Relaxed structures: Ba2CdAsBi

Films of Ba2CdAsBi with (100) faces were cut to different thicknesses. Each has the bulk's composition, and bare surfaces. Indices refer to the conventional cell of the ordered crystal (Cmc21). The in-plane lattice was held at the bulk's, and all atoms relaxed.

The (100) surface of Ba2CdAsBi (Cmc21), 4.7 Å film, relaxed in HSE06:
20
Lattice="17.7384 0 0 0 8.5497 0 0 0 15.3622" pbc="T T F"
Ba 10.312 0.637 4.379
Ba 7.426 4.911 4.379
Bi 7.584 2.025 6.024
Bi 10.154 6.3 6.024
As 12.376 2.042 6.111
As 5.362 6.317 6.111
Cd 10.208 3.446 6.472
Cd 7.531 7.721 6.472
Ba 14.53 4.033 7.099
Ba 3.209 8.308 7.099
Ba 5.661 4.033 8.263
Ba 12.078 8.308 8.263
Cd 1.339 3.446 8.89
Cd 16.4 7.721 8.89
As 3.507 2.042 9.252
Bi 16.453 2.025 9.338
Bi 1.285 6.3 9.338
As 14.232 6.317 9.252
Ba 1.443 0.637 10.983
Ba 16.295 4.911 10.983

The (100) surface of Ba2CdAsBi (Cmc21), 4.7 Å film, relaxed in PBEsol:
20
Lattice="17.4262 0 0 0 8.4249 0 0 0 15.3622" pbc="T T F"
Ba 9.787 0.452 4.809
Ba 7.64 4.665 4.809
As 12.015 1.949 6.069
As 5.412 6.161 6.069
Ba 3.67 0.138 6.81
Bi 7.258 1.971 6.75
Ba 13.756 4.351 6.81
Bi 10.168 6.183 6.75
Cd 9.969 3.282 6.934
Cd 7.457 7.494 6.934
Cd 1.256 3.282 8.428
Cd 16.17 7.494 8.428
Ba 12.383 0.138 8.552
Bi 15.971 1.971 8.612
Ba 5.043 4.351 8.552
Bi 1.455 6.183 8.612
As 3.301 1.949 9.293
As 14.125 6.161 9.293
Ba 1.073 0.452 10.553
Ba 16.353 4.665 10.553

The (100) surface of Ba2CdAsBi (Cmc21), 4.7 Å film, relaxed in r2SCAN:
20
Lattice="17.745 0 0 0 8.545 0 0 0 15.3622" pbc="T T F"
Ba 10.261 0.605 4.448
Ba 7.484 4.877 4.448
As 12.355 2.036 6.11
As 5.39 6.309 6.11
Bi 7.551 2.012 6.168
Bi 10.194 6.284 6.168
Cd 10.195 3.421 6.54
Cd 7.55 7.694 6.54
Ba 14.476 4.102 7.013
Ba 3.269 8.374 7.013
Ba 5.604 4.102 8.349
Ba 12.141 8.374 8.349
Cd 1.322 3.421 8.822
Cd 16.423 7.694 8.822
Bi 16.424 2.012 9.194
Bi 1.321 6.284 9.194
As 3.483 2.036 9.252
As 14.262 6.309 9.252
Ba 1.388 0.605 10.914
Ba 16.357 4.877 10.914

The (100) surface of Ba2CdAsBi (Cmc21), 7.1 Å film, relaxed in HSE06:
30
Lattice="17.7384 0 0 0 8.5497 0 0 0 17.7244" pbc="T T F"
Bi 16.335 1.903 6.224
Bi 1.404 6.178 6.224
As 11.342 2.332 6.394
As 6.396 6.607 6.394
Ba 4.472 0.485 6.594
Cd 1.26 3.206 6.585
Ba 8.457 4.196 6.577
Ba 13.266 4.76 6.594
Cd 16.478 7.48 6.585
Ba 9.282 8.471 6.577
Ba 0.636 0.208 8.862
Ba 13.722 0.922 8.862
Bi 7.207 1.784 8.862
As 2.875 2.294 8.862
Cd 10.697 2.82 8.862
Ba 17.102 4.483 8.862
Ba 4.017 5.197 8.862
Bi 10.532 6.059 8.862
As 14.864 6.568 8.862
Cd 7.042 7.095 8.862
Ba 4.472 0.485 11.131
Cd 1.26 3.206 11.139
Ba 8.457 4.196 11.148
Ba 13.266 4.76 11.131
Cd 16.478 7.48 11.139
Ba 9.282 8.471 11.148
As 11.342 2.332 11.33
As 6.396 6.607 11.33
Bi 16.335 1.903 11.501
Bi 1.404 6.178 11.501

The (100) surface of Ba2CdAsBi (Cmc21), 7.1 Å film, relaxed in PBEsol:
30
Lattice="17.4262 0 0 0 8.4249 0 0 0 17.7244" pbc="T T F"
Bi 16.041 1.925 6.272
Bi 1.385 6.137 6.272
As 11.163 2.279 6.421
As 6.263 6.491 6.421
Ba 4.316 0.435 6.589
Ba 8.305 4.105 6.574
Ba 13.11 4.648 6.589
Ba 9.121 8.318 6.574
Cd 1.297 3.179 6.654
Cd 16.129 7.391 6.654
Ba 0.61 0.246 8.862
Ba 13.432 0.946 8.862
Bi 7.09 1.724 8.862
As 2.87 2.284 8.862
Cd 10.442 2.756 8.862
Ba 16.816 4.459 8.862
Ba 3.995 5.158 8.862
Bi 10.336 5.936 8.862
As 14.556 6.496 8.862
Cd 6.984 6.969 8.862
Ba 4.316 0.435 11.136
Cd 1.297 3.179 11.07
Ba 13.11 4.648 11.136
Cd 16.129 7.391 11.07
Ba 8.305 4.105 11.151
Ba 9.121 8.318 11.151
As 11.163 2.279 11.303
As 6.263 6.491 11.303
Bi 16.041 1.925 11.453
Bi 1.385 6.137 11.453

The (100) surface of Ba2CdAsBi (Cmc21), 7.1 Å film, relaxed in r2SCAN:
30
Lattice="17.745 0 0 0 8.545 0 0 0 17.7244" pbc="T T F"
Bi 16.33 1.868 6.218
Bi 1.415 6.141 6.218
As 11.365 2.352 6.406
As 6.38 6.625 6.406
Ba 4.393 0.475 6.556
Cd 1.257 3.163 6.571
Ba 8.475 4.233 6.61
Ba 13.353 4.748 6.556
Cd 16.488 7.435 6.571
Ba 9.27 8.506 6.61
Ba 0.596 0.17 8.862
Ba 13.688 0.87 8.862
Bi 7.127 1.838 8.862
As 2.83 2.264 8.862
Cd 10.803 2.93 8.862
Ba 17.149 4.442 8.862
Ba 4.057 5.142 8.862
Bi 10.618 6.11 8.862
As 14.915 6.536 8.862
Cd 6.942 7.202 8.862
Ba 8.475 4.233 11.114
Ba 9.27 8.506 11.114
Ba 4.393 0.475 11.169
Cd 1.257 3.163 11.153
Ba 13.353 4.748 11.169
Cd 16.488 7.435 11.153
As 11.365 2.352 11.318
As 6.38 6.625 11.318
Bi 16.33 1.868 11.506
Bi 1.415 6.141 11.506

The (100) surface of Ba2CdAsBi (Cmc21), 9.4 Å film, relaxed in HSE06:
40
Lattice="17.7384 0 0 0 8.5497 0 0 0 20.0865" pbc="T T F"
Bi 16.387 1.887 6.387
As 11.429 2.245 6.447
Ba 8.469 4.165 6.391
Bi 1.351 6.162 6.387
As 6.31 6.52 6.447
Ba 9.269 8.44 6.391
Ba 4.546 0.528 6.653
Ba 13.192 4.803 6.653
Cd 1.264 3.193 6.751
Cd 16.475 7.468 6.751
Bi 7.371 1.775 8.645
Bi 10.368 6.05 8.645
Ba 13.727 0.986 8.678
Ba 4.012 5.261 8.678
As 2.924 2.267 8.857
Cd 10.625 2.947 8.854
As 14.814 6.542 8.857
Cd 7.113 7.222 8.854
Ba 0.688 0.096 9.072
Ba 17.05 4.371 9.072
Ba 9.557 0.096 11.015
Ba 8.181 4.371 11.015
As 11.793 2.267 11.229
Cd 1.756 2.947 11.233
As 5.945 6.542 11.229
Cd 15.982 7.222 11.233
Ba 4.858 0.986 11.408
Bi 16.24 1.775 11.441
Ba 12.881 5.261 11.408
Bi 1.499 6.05 11.441
Cd 10.133 3.193 13.336
Cd 7.605 7.468 13.336
Ba 13.415 0.528 13.433
Ba 4.323 4.803 13.433
As 2.56 2.245 13.64
As 15.179 6.52 13.64
Bi 7.518 1.887 13.699
Ba 17.338 4.165 13.695
Bi 10.22 6.162 13.699
Ba 0.4 8.44 13.695

The (100) surface of Ba2CdAsBi (Cmc21), 9.4 Å film, relaxed in PBEsol:
40
Lattice="17.4262 0 0 0 8.4249 0 0 0 20.0865" pbc="T T F"
Ba 8.331 4.09 6.378
Ba 9.095 8.303 6.378
Bi 16.093 1.878 6.457
As 11.237 2.207 6.451
Bi 1.334 6.09 6.457
As 6.189 6.419 6.451
Ba 4.413 0.506 6.676
Ba 13.013 4.718 6.676
Cd 1.282 3.142 6.841
Cd 16.144 7.354 6.841
Bi 7.226 1.76 8.639
Bi 10.201 5.973 8.639
Ba 13.459 0.98 8.705
Ba 3.968 5.193 8.705
Cd 10.399 2.894 8.834
Cd 7.027 7.106 8.834
As 2.897 2.237 8.911
As 14.529 6.449 8.911
Ba 0.666 0.104 9.109
Ba 16.76 4.316 9.109
Ba 9.379 0.104 10.977
Ba 8.047 4.316 10.977
As 11.61 2.237 11.176
As 5.816 6.449 11.176
Cd 1.686 2.894 11.252
Cd 15.741 7.106 11.252
Ba 4.745 0.98 11.382
Bi 15.939 1.76 11.448
Ba 12.681 5.193 11.382
Bi 1.488 5.973 11.448
Cd 9.995 3.142 13.246
Cd 7.431 7.354 13.246
Ba 13.127 0.506 13.411
Ba 4.3 4.718 13.411
Bi 7.379 1.878 13.629
As 2.524 2.207 13.636
Bi 10.047 6.09 13.629
As 14.902 6.419 13.636
Ba 17.044 4.09 13.708
Ba 0.382 8.303 13.708

The (100) surface of Ba2CdAsBi (Cmc21), 9.4 Å film, relaxed in r2SCAN:
40
Lattice="17.745 0 0 0 8.545 0 0 0 20.0865" pbc="T T F"
Ba 8.529 4.148 6.396
Ba 9.216 8.421 6.396
Bi 16.349 1.942 6.48
As 11.432 2.209 6.457
Bi 1.396 6.214 6.48
As 6.313 6.482 6.457
Ba 4.319 0.387 6.563
Ba 13.426 4.659 6.563
Cd 1.214 3.247 6.797
Cd 16.531 7.52 6.797
Bi 7.148 1.812 8.544
Bi 10.597 6.085 8.544
Ba 13.663 0.886 8.695
Ba 4.082 5.159 8.695
As 2.86 2.24 8.842
Cd 10.847 3.09 8.842
As 14.885 6.513 8.842
Cd 6.898 7.363 8.842
Ba 0.614 0.117 9.238
Ba 17.131 4.389 9.238
Ba 9.486 0.117 10.849
Ba 8.259 4.389 10.849
As 11.732 2.24 11.245
Cd 1.974 3.09 11.245
As 6.013 6.513 11.245
Cd 15.771 7.363 11.245
Ba 4.79 0.886 11.392
Ba 12.955 5.159 11.392
Bi 16.02 1.812 11.543
Bi 1.725 6.085 11.543
Cd 10.087 3.247 13.29
Cd 7.658 7.52 13.29
Ba 13.192 0.387 13.523
Ba 4.553 4.659 13.523
Bi 7.477 1.942 13.607
As 2.56 2.209 13.629
Bi 10.269 6.214 13.607
As 15.186 6.482 13.629
Ba 17.402 4.148 13.691
Ba 0.343 8.421 13.691
